Relaxed crystal structures

LiYTeSe (R3m), relaxed in r2SCAN+rVV10:
{"group": "R3m", "cell": {"a": 4.185, "c": 20.223}, "sites": [["Y", "3a", 0, 0, 0], ["Se", "3a", 0, 0, 0.2569], ["Li", "3a", 0, 0, 0.5104], ["Te", "3a", 0, 0, 0.7593]]}

CaYNTe (R3m), relaxed in r2SCAN+rVV10:
{"group": "R3m", "cell": {"a": 3.81, "c": 20.548}, "sites": [["Y", "3a", 0, 0, 0], ["N", "3a", 0, 0, 0.2807], ["Ca", "3a", 0, 0, 0.5409], ["Te", "3a", 0, 0, 0.7706]]}

CaYPTe (R3m), relaxed in r2SCAN+rVV10:
{"group": "R3m", "cell": {"a": 4.202, "c": 21.242}, "sites": [["Y", "3a", 0, 0, 0], ["P", "3a", 0, 0, 0.2665], ["Ca", "3a", 0, 0, 0.522], ["Te", "3a", 0, 0, 0.7598]]}

LiYTeS (R3m), relaxed in r2SCAN+rVV10:
{"group": "R3m", "cell": {"a": 4.108, "c": 19.752}, "sites": [["Y", "3a", 0, 0, 0], ["S", "3a", 0, 0, 0.2628], ["Li", "3a", 0, 0, 0.5155], ["Te", "3a", 0, 0, 0.7638]]}

LiYTeS (P3m1), relaxed in r2SCAN+rVV10:
{"group": "P3m1", "cell": {"a": 4.096, "c": 7.185}, "sites": [["Y", "1a", 0, 0, 0], ["S", "1b", "1/3", "2/3", 0.2154], ["Li", "1c", "2/3", "1/3", 0.3726], ["Te", "1c", "2/3", "1/3", 0.7463]]}

LiYTeS (P3m1), relaxed in r2SCAN+rVV10:
{"group": "P3m1", "cell": {"a": 4.207, "c": 6.864}, "sites": [["Y", "1a", 0, 0, 0], ["S", "1b", "1/3", "2/3", 0.1782], ["Li", "1b", "1/3", "2/3", 0.5243], ["Te", "1c", "2/3", "1/3", 0.715]]}

YCuTeS (P3m1), relaxed in r2SCAN+rVV10:
{"group": "P3m1", "cell": {"a": 4.2, "c": 6.326}, "sites": [["Y", "1a", 0, 0, 0], ["S", "1b", "1/3", "2/3", 0.1925], ["Cu", "1b", "1/3", "2/3", 0.5522], ["Te", "1c", "2/3", "1/3", 0.687]]}

YAlSiTe (P3m1), relaxed in r2SCAN+rVV10:
{"group": "P3m1", "cell": {"a": 4.15, "c": 6.946}, "sites": [["Y", "1a", 0, 0, 0], ["Si", "1b", "1/3", "2/3", 0.2418], ["Al", "1c", "2/3", "1/3", 0.3531], ["Te", "1c", "2/3", "1/3", 0.7312]]}

LiZrNTe (P3m1), relaxed in r2SCAN+rVV10:
{"group": "P3m1", "cell": {"a": 3.619, "c": 6.464}, "sites": [["Zr", "1a", 0, 0, 0], ["N", "1b", "1/3", "2/3", 0.1037], ["Li", "1b", "1/3", "2/3", 0.4065], ["Te", "1c", "2/3", "1/3", 0.6766]]}

YAuTeS (P3m1), relaxed in r2SCAN+rVV10:
{"group": "P3m1", "cell": {"a": 4.318, "c": 6.615}, "sites": [["Y", "1a", 0, 0, 0], ["S", "1b", "1/3", "2/3", 0.1692], ["Au", "1b", "1/3", "2/3", 0.536], ["Te", "1c", "2/3", "1/3", 0.7113]]}

YAgTeS (P3m1), relaxed in r2SCAN+rVV10:
{"group": "P3m1", "cell": {"a": 4.268, "c": 6.917}, "sites": [["Y", "1a", 0, 0, 0], ["S", "1b", "1/3", "2/3", 0.168], ["Ag", "1b", "1/3", "2/3", 0.5243], ["Te", "1c", "2/3", "1/3", 0.7212]]}

YCuTeS (Pnma), relaxed in r2SCAN+rVV10:
{"group": "Pnma", "cell": {"a": 13.592, "b": 4.234, "c": 6.714}, "sites": [["Y", "4c", 0.8526, 0.25, 0.0215], ["S", "4c", 0.2135, 0.25, 0.7735], ["Te", "4c", 0.0487, 0.25, 0.2624], ["Cu", "4c", 0.0579, 0.25, 0.6583]]}
